Relaxed structures: BaPbAsI

In BaPbAsI, every I atom was replaced by Cl or Br. Each began in the structure of BaPbAsI, and the atoms and the lattice relaxed within its symmetry.

BaPbAsBr (Pmm2), held on the lattice of BaPbAsI, relaxed in PBE (Quantum ESPRESSO):
{"group": "Pmm2", "cell": {"a": 4.508, "b": 5.451, "c": 8.355}, "sites": [["As", "1b", 0, 0.5, 0.6765], ["Ba", "1a", 0, 0, 0.4682], ["Br", "1c", 0.5, 0, 0.2089], ["Pb", "1d", 0.5, 0.5, 0.8826]]}
